Relaxed surfaces of YPd5Al2 (I4/mmm)

Miller indices refer to the conventional cell with roughly a = 4.1 Å, c = 14.9 Å. A slab's termination, or an adsorbate's site, needn't be the most stable one. Unless it was free, the lattice is the bulk crystal's, which may come from another functional.

A (114) slab (8 Al, 20 Pd and 4 Y atoms), relaxed in RPBE:
32
Lattice="5.9138 0 0 2.9569 9.5935 0 0 0 22.6614" pbc="T T F"
Pd 1.508 1.575 7.713
Pd 4.406 1.575 7.713
Y 5.914 4.185 7.817
Al 5.914 9.038 7.834
Pd 2.957 4.249 7.923
Al 2.957 9.118 7.899
Pd 4.408 6.927 8.054
Pd 7.42 6.927 8.054
Y 2.957 2.34 10.111
Pd 5.914 2.338 10.11
Pd 4.434 9.29 10.055
Pd 7.394 9.29 10.055
Al 2.957 7.09 10.16
Al 5.914 7.162 10.154
Pd 4.459 4.975 10.35
Pd 7.369 4.975 10.35
Pd 4.459 7.401 12.311
Pd 7.369 7.401 12.311
Al 5.914 5.214 12.507
Al 2.957 5.286 12.502
Pd 2.957 0.444 12.551
Y 5.914 0.442 12.551
Pd 1.48 3.086 12.607
Pd 4.434 3.086 12.607
Pd 4.408 5.449 14.607
Pd 7.42 5.449 14.607
Pd 2.957 8.127 14.739
Al 2.957 3.258 14.762
Al 5.914 3.338 14.827
Y 5.914 8.191 14.845
Pd 1.449 1.208 14.948
Pd 4.465 1.208 14.948

A (114) slab with S added as an adsorbate (16 Al, 40 Pd, 1 S and 8 Y atoms), relaxed in RPBE with the first 32 atoms held:
65
Lattice="2.9569 9.5935 0 -11.8275 0 0 0 0 22.6614" pbc="T T F"
Pd -10.32 1.575 6.463
Pd -7.422 1.575 6.463
Pd -4.406 1.575 6.463
Pd -1.508 1.575 6.463
Y -5.914 4.185 6.567
Y 0 4.185 6.567
Al -5.914 9.038 6.584
Al 0 9.038 6.584
Al -8.871 9.118 6.649
Al -2.957 9.118 6.649
Pd -8.871 4.249 6.673
Pd -2.957 4.249 6.673
Pd -7.42 6.927 6.804
Pd -4.408 6.927 6.804
Pd -1.506 6.927 6.804
Pd 1.506 6.927 6.804
Pd -7.394 9.29 8.805
Pd -4.434 9.29 8.805
Pd -1.48 9.29 8.805
Pd 1.48 9.29 8.805
Y -8.871 2.34 8.861
Pd -5.914 2.338 8.86
Y -2.957 2.34 8.861
Pd 0 2.338 8.86
Al -8.871 7.09 8.91
Al -2.957 7.09 8.91
Al -5.914 7.162 8.904
Al 0 7.162 8.904
Pd -7.369 4.975 9.1
Pd -4.459 4.975 9.1
Pd -1.455 4.975 9.1
Pd 1.455 4.975 9.1
Pd -7.379 7.41 11.07
Pd -4.457 7.417 11.052
Pd -1.457 7.426 11.05
Pd 1.452 7.426 11.064
Al -5.913 5.232 11.247
Al -8.877 5.302 11.243
Al -2.948 5.303 11.241
Y 0.008 0.443 11.286
Pd -8.87 0.454 11.3
Y -5.913 0.466 11.297
Pd -2.949 0.466 11.294
Al -0.002 5.239 11.252
Pd -10.345 3.087 11.355
Pd -7.393 3.102 11.352
Pd -4.431 3.107 11.355
Pd -1.473 3.074 11.38
Pd -7.418 5.466 13.339
Pd -4.408 5.487 13.342
Pd 1.506 5.479 13.347
Pd -1.512 5.514 13.351
Al -8.864 3.289 13.511
Al -2.966 3.329 13.512
Pd -8.768 8.077 13.517
Pd -2.98 8.164 13.488
Al -5.921 3.37 13.57
Al 0.004 3.43 13.553
Y -5.901 8.203 13.595
Pd -7.365 1.231 13.697
Pd -10.371 1.274 13.69
Pd -4.473 1.263 13.677
Pd -1.444 1.334 13.712
Y -0.01 8.223 13.71
S 1.912 9.176 15.295

A (114) slab with S added as an adsorbate (16 Al, 40 Pd, 1 S and 8 Y atoms), relaxed in RPBE with the first 32 atoms held:
65
Lattice="2.9569 9.5935 0 -11.8275 0 0 0 0 22.6614" pbc="T T F"
Pd -10.32 1.575 6.463
Pd -7.422 1.575 6.463
Pd -4.406 1.575 6.463
Pd -1.508 1.575 6.463
Y -5.914 4.185 6.567
Y 0 4.185 6.567
Al -5.914 9.038 6.584
Al 0 9.038 6.584
Al -8.871 9.118 6.649
Al -2.957 9.118 6.649
Pd -8.871 4.249 6.673
Pd -2.957 4.249 6.673
Pd -7.42 6.927 6.804
Pd -4.408 6.927 6.804
Pd -1.506 6.927 6.804
Pd 1.506 6.927 6.804
Pd -7.394 9.29 8.805
Pd -4.434 9.29 8.805
Pd -1.48 9.29 8.805
Pd 1.48 9.29 8.805
Y -8.871 2.34 8.861
Pd -5.914 2.338 8.86
Y -2.957 2.34 8.861
Pd 0 2.338 8.86
Al -8.871 7.09 8.91
Al -2.957 7.09 8.91
Al -5.914 7.162 8.904
Al 0 7.162 8.904
Pd -7.369 4.975 9.1
Pd -4.459 4.975 9.1
Pd -1.455 4.975 9.1
Pd 1.455 4.975 9.1
Pd -7.37 7.415 11.048
Pd -4.461 7.415 11.046
Pd -1.452 7.409 11.055
Pd 1.457 7.409 11.054
Al 0.004 5.223 11.246
Al -8.869 5.29 11.235
Al -2.957 5.291 11.237
Pd -8.853 0.444 11.307
Y -5.913 0.446 11.303
Pd -2.973 0.444 11.308
Y 0 0.449 11.293
Pd -10.35 3.091 11.347
Pd -1.476 3.094 11.349
Al -5.917 5.226 11.265
Pd -7.373 3.094 11.402
Pd -4.454 3.099 11.405
Pd -7.449 5.492 13.344
Pd -4.383 5.484 13.346
Pd -1.496 5.46 13.347
Pd 1.502 5.468 13.344
Pd -2.954 8.047 13.448
Al -8.889 3.28 13.495
Al -2.939 3.282 13.499
Pd -8.869 8.134 13.48
Al 0.005 3.354 13.586
Y -5.937 8.191 13.598
Y 0.027 8.193 13.602
Pd -4.375 1.148 13.717
Pd -10.389 1.222 13.672
Pd -7.445 1.151 13.716
Pd -1.436 1.225 13.673
Al -5.917 3.487 13.719
S -5.908 1.937 15.401
